Relaxed structures: In0.5Ga0.5As/In0.875Ga0.125P on InP(001)

Each layer is strained to the substrate's lattice, and an alloy is one quasirandom cell.

A superlattice of the two layers (As24Ga15In33P24), relaxed in r2SCAN:
96
Lattice="8.3226 0 0 0 8.3226 0 0 0 34.8504" pbc="T T T"
Ga 4.172 4.175 0.685
Ga 8.308 4.179 0.661
Ga 4.175 8.306 0.697
In 8.306 8.314 0.675
As 2.075 4.163 1.993
As 2.184 0.007 2.103
As 6.242 4.236 2.061
As 6.136 8.238 2.173
In 2.123 2.123 3.619
In 6.206 2.113 3.616
In 2.113 6.208 3.609
Ga 6.201 6.2 3.564
As 8.201 6.239 4.988
As 0.002 2.075 5.126
As 4.277 6.136 5.109
As 4.166 2.19 5.246
Ga 4.206 4.205 6.637
In 8.284 4.201 6.625
In 4.201 8.285 6.635
In 8.275 8.275 6.63
As 2.185 4.271 8.037
As 2.076 8.212 8.149
As 6.141 4.167 8.157
As 6.239 0.005 8.269
Ga 2.118 6.206 9.543
In 2.112 2.114 9.551
Ga 6.204 2.118 9.573
Ga 6.211 6.214 9.559
As 0.002 6.144 10.858
As 8.216 2.185 10.969
As 4.165 6.241 10.962
As 4.264 2.077 11.073
Ga 4.193 4.197 12.37
Ga 8.281 4.205 12.357
Ga 4.201 8.282 12.388
In 8.286 8.287 12.384
As 2.076 4.169 13.651
As 2.191 0 13.773
As 6.236 4.272 13.781
As 6.131 8.207 13.902
In 2.127 2.128 15.279
In 6.202 2.118 15.293
In 2.116 6.201 15.29
Ga 6.194 6.196 15.326
As 8.231 6.236 16.705
As 0.008 2.078 16.779
As 4.24 6.121 16.841
As 4.16 2.197 16.913
In 8.312 4.176 18.313
In 4.172 8.305 18.316
In 8.31 8.301 18.309
Ga 4.176 4.173 18.36
P 2.173 4.171 19.694
P 6.153 4.16 19.711
P 6.243 0.001 19.782
P 2.077 8.316 19.765
In 2.097 2.098 21.221
In 6.228 2.097 21.218
In 2.096 6.227 21.21
In 6.227 6.225 21.209
P 4.175 2.079 22.714
P 8.311 2.088 22.689
P 4.163 6.243 22.682
P 8.321 6.233 22.657
In 4.184 4.18 24.158
In 8.3 4.18 24.151
In 4.182 8.303 24.164
In 8.3 8.302 24.159
P 2.088 0 25.599
P 2.079 4.161 25.571
P 6.244 4.262 25.663
P 6.231 8.218 25.689
In 2.101 2.097 27.041
In 6.228 2.094 27.04
In 2.097 6.227 27.04
Ga 6.229 6.222 27.044
P 4.261 6.152 28.446
P 8.223 6.244 28.375
P 0.003 2.076 28.462
P 4.166 2.173 28.532
Ga 4.185 4.179 29.835
In 8.308 4.182 29.871
In 4.182 8.304 29.877
In 8.305 8.3 29.885
P 2.205 4.178 31.195
P 6.124 4.164 31.226
P 2.084 8.315 31.328
P 6.241 0.001 31.361
In 2.127 2.126 32.745
In 2.125 6.204 32.743
In 6.203 2.125 32.756
In 6.201 6.202 32.752
P 8.318 2.199 34.178
P 0.002 6.13 34.158
P 4.174 2.082 34.297
P 4.161 6.241 34.279
